Relaxed structures: Pd(001) on HfO2(100) (polar orthorhombic hafnia structure)

The metal film is strained to fit the substrate, and the learned potential PET-MAD placed it. DFT then relaxed the substrate's upper half and the film's two nearest planes, with the rest of the film rigid.

The interface (32 Hf, 64 O and 52 Pd atoms), relaxed in r2SCAN+rVV10:
148
Lattice="10.0359 0 0 0 10.0897 0 0 0 28.5489" pbc="T T F"
O 0.029 1.264 5.5
O 5.047 1.264 5.5
O 0.029 6.309 5.5
O 5.047 6.309 5.5
O 2.472 3.974 5.725
O 7.49 3.974 5.725
O 2.472 9.019 5.725
O 7.49 9.019 5.725
Hf 1.206 2.541 6.446
Hf 6.223 2.541 6.446
Hf 1.206 7.586 6.446
Hf 6.223 7.586 6.446
Hf 3.811 0.1 6.627
Hf 8.829 0.1 6.627
Hf 3.811 5.145 6.627
Hf 8.829 5.145 6.627
O 2.745 1.667 7.285
O 7.763 1.667 7.285
O 2.745 6.712 7.285
O 7.763 6.712 7.285
O 0.121 3.818 7.59
O 5.139 3.818 7.59
O 0.121 8.863 7.59
O 5.139 8.863 7.59
O 0.131 1.307 8.073
O 5.149 1.307 8.073
O 0.131 6.352 8.073
O 5.149 6.352 8.073
O 2.789 4.288 8.456
O 7.807 4.288 8.456
O 2.789 9.333 8.456
O 7.807 9.333 8.456
Hf 3.814 2.564 9.026
Hf 8.832 2.564 9.026
Hf 3.814 7.609 9.026
Hf 8.832 7.609 9.026
Hf 1.154 0.035 9.335
Hf 6.172 0.035 9.335
Hf 1.154 5.08 9.335
Hf 6.172 5.08 9.335
O 2.147 1.829 9.875
O 7.165 1.829 9.875
O 2.147 6.874 9.875
O 7.165 6.874 9.875
O 4.814 3.781 10.414
O 9.832 3.781 10.414
O 4.814 8.826 10.414
O 9.832 8.826 10.414
O 4.814 1.259 10.576
O 9.832 1.259 10.576
O 4.814 6.303 10.576
O 9.832 6.303 10.576
O 2.16 4.33 11.112
O 7.173 4.334 11.096
O 2.165 9.376 11.092
O 7.167 9.375 11.094
Hf 1.151 2.538 11.645
Hf 1.156 7.587 11.643
Hf 6.171 7.584 11.649
Hf 6.158 2.552 11.651
Hf 3.834 0.013 11.963
Hf 8.825 0.037 11.954
Hf 3.827 5.078 11.969
Hf 8.838 5.07 11.961
O 2.792 1.761 12.531
O 7.805 1.785 12.521
O 2.816 6.832 12.522
O 7.836 6.83 12.493
O 0.156 3.813 12.934
O 5.148 3.813 12.935
O 5.174 8.84 12.948
O 0.14 8.87 12.892
O 0.115 1.278 13.344
O 0.133 6.311 13.343
O 5.149 1.266 13.35
O 5.161 6.309 13.378
O 7.79 4.26 13.724
O 2.815 9.289 13.712
O 7.79 9.272 13.712
O 2.831 4.267 13.77
Hf 3.794 2.574 14.329
Hf 8.831 2.624 14.304
Hf 3.835 7.622 14.331
Hf 8.824 7.633 14.271
Hf 1.212 0.006 14.507
Hf 6.217 0.032 14.572
Hf 6.184 5.013 14.631
Hf 1.204 5.055 14.567
O 2.313 6.654 15.149
O 7.516 1.444 15.201
O 2.293 1.587 15.191
O 7.399 6.584 15.169
O 5.271 3.393 15.429
O 0.173 8.629 15.354
O 0.017 3.717 15.484
O 4.928 8.893 15.511
Pd 4.498 5.878 17.044
Pd 7.467 0.407 17.128
Pd 1.288 1.19 17.104
Pd 5.151 1.946 17.072
Pd 8.355 6.609 17.105
Pd 2.162 7.414 17.143
Pd 3.591 9.751 17.126
Pd 9.029 2.757 17.21
Pd 2.902 3.597 17.175
Pd 6.773 4.363 17.23
Pd 0.633 5.146 17.215
Pd 6.026 8.123 17.2
Pd 9.735 9.022 17.284
Pd 5.566 0.08 19.052
Pd 9.474 0.833 19.106
Pd 3.264 1.589 19.07
Pd 7.136 2.36 19.087
Pd 0.975 3.153 19.095
Pd 4.821 3.931 19.083
Pd 8.687 4.725 19.113
Pd 2.54 5.504 19.1
Pd 6.374 6.28 19.106
Pd 0.178 7.032 19.089
Pd 4.056 7.816 19.084
Pd 7.88 8.614 19.11
Pd 1.751 9.344 19.075
Pd 7.525 0.443 20.982
Pd 1.349 1.219 20.982
Pd 5.209 1.995 20.982
Pd 9.069 2.771 20.982
Pd 2.893 3.547 20.982
Pd 6.753 4.324 20.982
Pd 0.577 5.1 20.982
Pd 4.437 5.876 20.982
Pd 8.297 6.652 20.982
Pd 2.121 7.428 20.982
Pd 5.981 8.204 20.982
Pd 9.841 8.98 20.982
Pd 3.665 9.757 20.982
Pd 5.595 0.055 22.928
Pd 9.455 0.831 22.928
Pd 3.279 1.607 22.928
Pd 7.139 2.383 22.928
Pd 0.963 3.159 22.928
Pd 4.823 3.936 22.928
Pd 8.683 4.712 22.928
Pd 2.507 5.488 22.928
Pd 6.367 6.264 22.928
Pd 0.191 7.04 22.928
Pd 4.051 7.816 22.928
Pd 7.911 8.592 22.928
Pd 1.735 9.368 22.928

The substrate's slab alone (32 Hf and 64 O atoms), relaxed in r2SCAN+rVV10:
96
Lattice="10.0359 0 0 0 10.0897 0 0 0 28.5489" pbc="T T F"
O 0.029 1.264 5.5
O 5.047 1.264 5.5
O 0.029 6.309 5.5
O 5.047 6.309 5.5
O 2.472 3.974 5.725
O 7.49 3.974 5.725
O 2.472 9.019 5.725
O 7.49 9.019 5.725
Hf 1.206 2.541 6.446
Hf 6.223 2.541 6.446
Hf 1.206 7.586 6.446
Hf 6.223 7.586 6.446
Hf 3.811 0.1 6.627
Hf 8.829 0.1 6.627
Hf 3.811 5.145 6.627
Hf 8.829 5.145 6.627
O 2.745 1.667 7.285
O 7.763 1.667 7.285
O 2.745 6.712 7.285
O 7.763 6.712 7.285
O 0.121 3.818 7.59
O 5.139 3.818 7.59
O 0.121 8.863 7.59
O 5.139 8.863 7.59
O 0.131 1.307 8.073
O 5.149 1.307 8.073
O 0.131 6.352 8.073
O 5.149 6.352 8.073
O 2.789 4.288 8.456
O 7.807 4.288 8.456
O 2.789 9.333 8.456
O 7.807 9.333 8.456
Hf 3.814 2.564 9.026
Hf 8.832 2.564 9.026
Hf 3.814 7.609 9.026
Hf 8.832 7.609 9.026
Hf 1.154 0.035 9.335
Hf 6.172 0.035 9.335
Hf 1.154 5.08 9.335
Hf 6.172 5.08 9.335
O 2.147 1.829 9.875
O 7.165 1.829 9.875
O 2.147 6.874 9.875
O 7.165 6.874 9.875
O 4.814 3.781 10.414
O 9.832 3.781 10.414
O 4.814 8.826 10.414
O 9.832 8.826 10.414
O 4.814 1.259 10.576
O 9.832 1.259 10.576
O 4.814 6.303 10.576
O 9.832 6.303 10.576
O 2.162 4.322 11.085
O 7.18 4.322 11.085
O 2.162 9.367 11.085
O 7.18 9.367 11.085
Hf 1.156 2.553 11.652
Hf 6.173 2.553 11.652
Hf 1.156 7.598 11.652
Hf 6.173 7.598 11.652
Hf 3.812 0.032 11.956
Hf 8.83 0.032 11.956
Hf 3.812 5.077 11.956
Hf 8.83 5.077 11.956
O 2.783 1.749 12.531
O 7.801 1.749 12.531
O 2.783 6.794 12.531
O 7.801 6.794 12.531
O 0.133 3.827 12.91
O 5.151 3.827 12.91
O 0.133 8.872 12.91
O 5.151 8.872 12.91
O 0.118 1.291 13.398
O 5.136 1.291 13.398
O 0.118 6.336 13.398
O 5.136 6.336 13.398
O 2.741 4.177 13.69
O 7.758 4.177 13.69
O 2.741 9.222 13.69
O 7.758 9.222 13.69
Hf 3.81 2.615 14.357
Hf 8.828 2.615 14.357
Hf 3.81 7.66 14.357
Hf 8.828 7.66 14.357
Hf 1.206 0.012 14.536
Hf 6.223 0.012 14.536
Hf 1.206 5.057 14.536
Hf 6.223 5.057 14.536
O 2.475 1.442 15.259
O 7.493 1.442 15.259
O 2.475 6.487 15.259
O 7.493 6.487 15.259
O 0.027 3.782 15.482
O 5.045 3.782 15.482
O 0.027 8.827 15.482
O 5.045 8.827 15.482

The strained film alone (52 Pd atoms), relaxed in r2SCAN+rVV10:
52
Lattice="10.0359 0 0 0 10.0897 0 0 0 28.5489" pbc="T T F"
Pd 3.918 0.285 17.755
Pd 7.778 1.061 17.755
Pd 1.602 1.837 17.755
Pd 5.462 2.613 17.755
Pd 9.322 3.389 17.755
Pd 3.146 4.165 17.755
Pd 7.006 4.942 17.755
Pd 0.83 5.718 17.755
Pd 4.69 6.494 17.755
Pd 8.55 7.27 17.755
Pd 2.374 8.046 17.755
Pd 6.234 8.822 17.755
Pd 0.058 9.598 17.755
Pd 5.847 0.673 19.644
Pd 9.707 1.449 19.644
Pd 3.531 2.225 19.644
Pd 7.391 3.001 19.644
Pd 1.215 3.777 19.644
Pd 5.075 4.553 19.644
Pd 8.935 5.329 19.644
Pd 2.759 6.105 19.644
Pd 6.619 6.882 19.644
Pd 0.443 7.658 19.644
Pd 4.303 8.434 19.644
Pd 8.163 9.21 19.644
Pd 1.987 9.986 19.644
Pd 3.916 0.284 21.549
Pd 7.776 1.06 21.549
Pd 1.6 1.836 21.549
Pd 5.46 2.612 21.549
Pd 9.32 3.388 21.549
Pd 3.144 4.165 21.549
Pd 7.004 4.941 21.549
Pd 0.828 5.717 21.549
Pd 4.688 6.493 21.549
Pd 8.548 7.269 21.549
Pd 2.372 8.045 21.549
Pd 6.232 8.821 21.549
Pd 0.056 9.598 21.549
Pd 5.846 0.672 23.494
Pd 9.706 1.448 23.494
Pd 3.53 2.224 23.494
Pd 7.39 3 23.494
Pd 1.214 3.776 23.494
Pd 5.074 4.553 23.494
Pd 8.934 5.329 23.494
Pd 2.758 6.105 23.494
Pd 6.618 6.881 23.494
Pd 0.442 7.657 23.494
Pd 4.302 8.433 23.494
Pd 8.162 9.209 23.494
Pd 1.986 9.986 23.494
